Relaxed structures: Immm RbO(011) on P63mc CdSe(10-10)

8 cells of RbO(011) on 5 of CdSe(10-10), with [100] along [1-21-3]; the film is strained by +3.0% and −2.9% in the plane and +0.1% along its normal. The learned potential PET-MAD placed the film on the substrate, for up to three pairs of terminations. DFT then relaxed up to 6 Å on each side of the interface, with the rest of the substrate held and the rest of the film rigid, and the same atoms of each slab alone.

The interface (60 Cd, 64 O, 64 Rb and 60 Se atoms), relaxed in r2SCAN+rVV10:
248
Lattice="4.3285 7.0487 0 -17.3138 7.0487 0 0 0 53.76" pbc="T T F"
Se -6.494 4.154 7.295
Se -2.165 4.154 7.295
Se 2.163 4.154 7.295
Se -10.822 11.203 7.295
Se -6.493 11.203 7.295
Cd -15.146 6.535 8.132
Cd -10.818 6.535 8.132
Cd -6.49 6.535 8.132
Cd -2.161 6.535 8.132
Cd 2.167 6.535 8.132
Cd -8.657 3.524 8.644
Cd -4.328 3.524 8.644
Cd 0 3.524 8.644
Cd -12.985 10.572 8.644
Cd -8.657 10.572 8.644
Se 0.001 0.805 8.763
Se -12.984 7.853 8.763
Se -8.656 7.853 8.763
Se -4.327 7.853 8.763
Se 0.001 7.853 8.763
Se -8.658 4.354 11.197
Se -4.329 4.354 11.197
Se -0.001 4.354 11.197
Se -12.986 11.402 11.197
Se -8.658 11.402 11.197
Cd -12.984 7.003 11.283
Cd -8.656 7.003 11.283
Cd -4.328 7.003 11.283
Cd 0.001 7.003 11.283
Cd -12.985 14.052 11.283
Cd -6.493 3.523 12.475
Cd -2.164 3.523 12.475
Cd 2.164 3.523 12.475
Se -15.15 7.919 12.475
Se -10.821 7.919 12.475
Se -6.493 7.919 12.475
Se -2.164 7.919 12.475
Se 2.164 7.919 12.475
Cd -10.821 10.571 12.475
Cd -6.493 10.571 12.475
Se -6.493 4.394 14.974
Se -2.164 4.394 14.974
Se 2.164 4.394 14.974
Cd -15.15 7.047 14.974
Cd -10.821 7.047 14.974
Cd -6.493 7.047 14.974
Cd -2.164 7.047 14.974
Cd 2.164 7.047 14.974
Se -10.821 11.443 14.974
Se -6.493 11.443 14.974
Se 0 0.87 16.224
Cd -4.329 3.523 16.224
Cd 0 3.523 16.224
Se -12.985 7.919 16.224
Se -8.657 7.919 16.224
Se -4.329 7.919 16.224
Se 0 7.919 16.224
Cd -12.985 10.571 16.224
Cd -8.657 10.571 16.224
Cd -4.329 10.571 16.224
Se -8.657 4.394 18.723
Se -4.329 4.394 18.723
Se 0 4.394 18.723
Cd -12.985 7.047 18.723
Cd -8.657 7.047 18.723
Cd -4.328 7.047 18.723
Cd 0 7.047 18.723
Cd 4.328 7.047 18.723
Se -12.985 11.443 18.723
Se -8.657 11.443 18.723
Cd -6.493 3.523 19.972
Cd -2.164 3.523 19.972
Cd 2.164 3.523 19.972
Se -15.15 7.919 19.972
Se -10.821 7.919 19.972
Se -6.493 7.919 19.972
Se -2.164 7.919 19.972
Se 2.164 7.919 19.972
Cd -10.821 10.571 19.972
Cd -6.493 10.571 19.972
Se -6.493 4.394 22.471
Se -2.164 4.394 22.471
Se 2.164 4.394 22.471
Cd -15.15 7.047 22.471
Cd -10.821 7.047 22.471
Cd -6.493 7.047 22.471
Cd -2.164 7.047 22.471
Cd 2.164 7.047 22.471
Se -10.821 11.443 22.471
Se -6.493 11.443 22.471
Cd -0.002 3.488 23.648
Cd -4.331 3.487 23.659
Se -8.659 7.896 23.733
Se -4.327 7.895 23.728
Cd -12.984 10.55 23.66
Cd -8.652 10.556 23.681
Cd -4.327 10.554 23.684
Se -0.001 0.831 23.769
Se -12.989 7.89 23.753
Se 0.002 7.879 23.755
Se -4.315 4.258 26.235
Se -0.012 4.291 26.214
Cd -8.666 6.947 26.201
Cd -12.987 6.984 26.245
Cd -4.337 6.96 26.2
Se -13.009 11.361 26.229
Se -8.64 4.248 26.273
Cd -0.005 6.995 26.261
Se -8.653 11.332 26.266
Cd -12.985 14.064 26.286
Cd -2.146 2.892 26.701
Cd -15.17 9.971 26.655
Cd -10.854 10.012 26.722
Cd -6.457 2.905 26.805
Cd -6.492 9.992 26.84
Se -10.8 7.622 27.583
Se -6.503 7.558 27.572
Se -2.202 7.559 27.63
Se -15.124 7.639 27.658
Se 2.149 7.608 27.688
Rb -2.508 4.357 30.39
Rb -7.388 5.27 30.361
Rb -12.311 6.081 30.385
Rb -12.843 13.959 30.436
Rb -0.296 7.804 30.48
Rb -5.128 8.668 30.51
Rb -10.053 9.518 30.514
Rb -14.957 10.408 30.457
O -0.236 2.608 31.136
O -5.068 3.533 31.094
O -9.93 4.392 31.089
O -10.508 12.266 31.14
O 1.929 6.087 31.189
O -2.904 7.035 31.22
O -7.782 7.943 31.212
O -12.683 8.787 31.18
O 0.631 2.05 32.206
O -4.19 2.988 32.167
O -9.05 3.867 32.168
O -11.815 8.214 32.236
O -9.629 11.745 32.216
O 2.801 5.542 32.251
O -2.034 6.462 32.268
O -6.907 7.363 32.255
Rb -1.99 1.286 32.756
Rb 0.157 4.782 32.788
Rb -4.694 5.694 32.779
Rb -9.563 6.574 32.76
Rb -14.453 7.435 32.755
Rb -2.478 9.272 32.755
Rb -7.347 10.155 32.761
Rb -12.265 10.979 32.781
Rb 0.79 2.154 35.07
Rb -4.077 3.041 35.066
Rb -8.948 3.92 35.065
Rb 2.951 5.679 35.078
Rb -1.916 6.565 35.082
Rb -6.789 7.446 35.078
Rb -11.658 8.321 35.073
Rb -9.492 11.846 35.07
O -1.803 1.371 35.611
O 0.361 4.895 35.611
O -4.508 5.777 35.611
O -9.378 6.658 35.611
O -14.247 7.539 35.611
O -2.344 9.301 35.611
O -7.213 10.182 35.611
O -12.083 11.063 35.611
O -1.004 0.839 36.783
O 1.161 4.363 36.783
O -3.709 5.244 36.783
O -8.578 6.125 36.783
O -13.448 7.006 36.783
O -1.545 8.768 36.783
O -6.414 9.65 36.783
O -11.284 10.531 36.783
Rb -1.43 3.587 37.314
Rb -6.3 4.468 37.314
Rb -11.169 5.349 37.314
Rb 0.734 7.111 37.314
Rb -4.136 7.992 37.314
Rb -9.005 8.873 37.314
Rb -13.875 9.754 37.314
Rb -11.71 13.278 37.314
Rb -0.926 0.812 39.623
Rb 1.238 4.337 39.623
Rb -3.631 5.218 39.623
Rb -8.501 6.099 39.623
Rb -13.37 6.98 39.623
Rb -1.467 8.742 39.623
Rb -6.337 9.623 39.623
Rb -11.206 10.505 39.623
O -1.343 3.568 40.154
O -6.213 4.449 40.154
O -11.082 5.33 40.154
O 0.821 7.092 40.154
O -4.049 7.973 40.154
O -8.918 8.854 40.154
O -13.788 9.735 40.154
O -11.623 13.26 40.154
O -0.544 3.035 41.326
O -5.414 3.917 41.326
O -10.283 4.798 41.326
O 1.62 6.56 41.326
O -3.249 7.441 41.326
O -8.119 8.322 41.326
O -12.988 9.203 41.326
O -10.824 12.727 41.326
Rb -3.135 2.259 41.857
Rb -0.971 5.783 41.857
Rb -5.84 6.664 41.857
Rb -10.71 7.545 41.857
Rb -15.579 8.427 41.857
Rb -3.676 10.189 41.857
Rb -8.546 11.07 41.857
Rb -13.415 11.951 41.857
Rb -0.451 3.065 44.171
Rb -5.321 3.946 44.171
Rb -10.19 4.827 44.171
Rb 1.713 6.589 44.171
Rb -3.156 7.47 44.171
Rb -8.026 8.351 44.171
Rb -12.896 9.232 44.171
Rb -10.731 12.757 44.171
O -3.061 2.26 44.717
O -0.897 5.784 44.717
O -5.766 6.665 44.717
O -10.636 7.546 44.717
O -15.505 8.427 44.717
O -3.602 10.19 44.717
O -8.472 11.071 44.717
O -13.341 11.952 44.717
O -2.216 1.739 45.863
O -0.052 5.263 45.863
O -4.921 6.145 45.863
O -9.791 7.026 45.863
O -14.66 7.907 45.863
O -2.757 9.669 45.863
O -7.627 10.55 45.863
O -12.496 11.431 45.863
Rb -2.623 4.452 46.425
Rb -7.493 5.333 46.425
Rb -12.363 6.214 46.425
Rb -17.232 7.095 46.425
Rb -0.459 7.976 46.425
Rb -5.329 8.857 46.425
Rb -10.198 9.738 46.425
Rb -15.068 10.619 46.425

The strained slab of Immm RbO(011) alone (64 O and 64 Rb atoms), relaxed in r2SCAN+rVV10:
128
Lattice="4.3285 7.0487 0 -17.3138 7.0487 0 0 0 30.24" pbc="T T F"
Rb -2.494 4.312 7.177
Rb -7.363 5.195 7.177
Rb -12.236 6.071 7.177
Rb -0.331 7.837 7.177
Rb -5.2 8.719 7.177
Rb -10.072 9.595 7.177
Rb -14.942 10.476 7.177
Rb -12.778 14 7.177
O -0.217 2.636 7.756
O -5.083 3.522 7.755
O -9.953 4.404 7.755
O 1.947 6.16 7.756
O -2.919 7.046 7.756
O -7.789 7.928 7.755
O -12.661 8.805 7.756
O -10.497 12.329 7.756
O 0.659 2.082 8.853
O -4.207 2.968 8.852
O -9.076 3.85 8.852
O 2.823 5.607 8.853
O -2.043 6.493 8.853
O -6.912 7.375 8.853
O -11.784 8.251 8.852
O -9.62 11.775 8.852
Rb -1.965 1.312 9.43
Rb 0.199 4.836 9.43
Rb -4.667 5.721 9.43
Rb -9.537 6.603 9.43
Rb -14.409 7.479 9.43
Rb -2.503 9.246 9.43
Rb -7.372 10.128 9.43
Rb -12.245 11.004 9.43
Rb 0.803 2.196 11.729
Rb -4.067 3.078 11.729
Rb -8.937 3.958 11.729
Rb 2.967 5.721 11.729
Rb -1.903 6.602 11.729
Rb -6.772 7.483 11.729
Rb -11.642 8.364 11.729
Rb -9.478 11.888 11.729
O -1.786 1.415 12.257
O 0.378 4.94 12.257
O -4.492 5.821 12.257
O -9.361 6.702 12.257
O -14.231 7.583 12.257
O -2.327 9.345 12.257
O -7.197 10.226 12.257
O -12.066 11.107 12.257
O -0.987 0.883 13.429
O 1.177 4.407 13.429
O -3.692 5.288 13.429
O -8.562 6.17 13.429
O -13.431 7.051 13.429
O -1.528 8.813 13.429
O -6.398 9.694 13.429
O -11.267 10.575 13.429
Rb -1.414 3.631 13.96
Rb -6.283 4.512 13.96
Rb -11.153 5.393 13.96
Rb 0.75 7.155 13.96
Rb -4.119 8.036 13.96
Rb -8.989 8.917 13.96
Rb -13.858 9.798 13.96
Rb -11.694 13.323 13.96
Rb -0.91 0.857 16.269
Rb 1.254 4.381 16.269
Rb -3.615 5.262 16.269
Rb -8.485 6.143 16.269
Rb -13.354 7.024 16.269
Rb -1.451 8.787 16.269
Rb -6.32 9.668 16.269
Rb -11.19 10.549 16.269
O -1.327 3.612 16.801
O -6.196 4.493 16.801
O -11.066 5.374 16.801
O 0.838 7.136 16.801
O -4.032 8.017 16.801
O -8.902 8.899 16.801
O -13.771 9.78 16.801
O -11.607 13.304 16.801
O -0.528 3.08 17.972
O -5.397 3.961 17.972
O -10.267 4.842 17.972
O 1.637 6.604 17.972
O -3.233 7.485 17.972
O -8.102 8.366 17.972
O -12.972 9.247 17.972
O -10.808 12.772 17.972
Rb -3.119 2.303 18.503
Rb -0.954 5.827 18.503
Rb -5.824 6.709 18.503
Rb -10.693 7.59 18.503
Rb -15.563 8.471 18.503
Rb -3.66 10.233 18.503
Rb -8.529 11.114 18.503
Rb -13.399 11.995 18.503
Rb -0.435 3.109 20.817
Rb -5.304 3.99 20.817
Rb -10.174 4.871 20.817
Rb 1.73 6.633 20.817
Rb -3.14 7.514 20.817
Rb -8.009 8.395 20.817
Rb -12.879 9.277 20.817
Rb -10.715 12.801 20.817
O -3.045 2.304 21.363
O -0.88 5.828 21.363
O -5.75 6.709 21.363
O -10.619 7.59 21.363
O -15.489 8.472 21.363
O -3.586 10.234 21.363
O -8.455 11.115 21.363
O -13.325 11.996 21.363
O -2.2 1.783 22.51
O -0.035 5.308 22.51
O -4.905 6.189 22.51
O -9.774 7.07 22.51
O -14.644 7.951 22.51
O -2.741 9.713 22.51
O -7.61 10.594 22.51
O -12.48 11.475 22.51
Rb -2.607 4.496 23.071
Rb -7.476 5.377 23.071
Rb -12.346 6.258 23.071
Rb -17.215 7.139 23.071
Rb -0.443 8.02 23.071
Rb -5.312 8.901 23.071
Rb -10.182 9.782 23.071
Rb -15.051 10.663 23.071
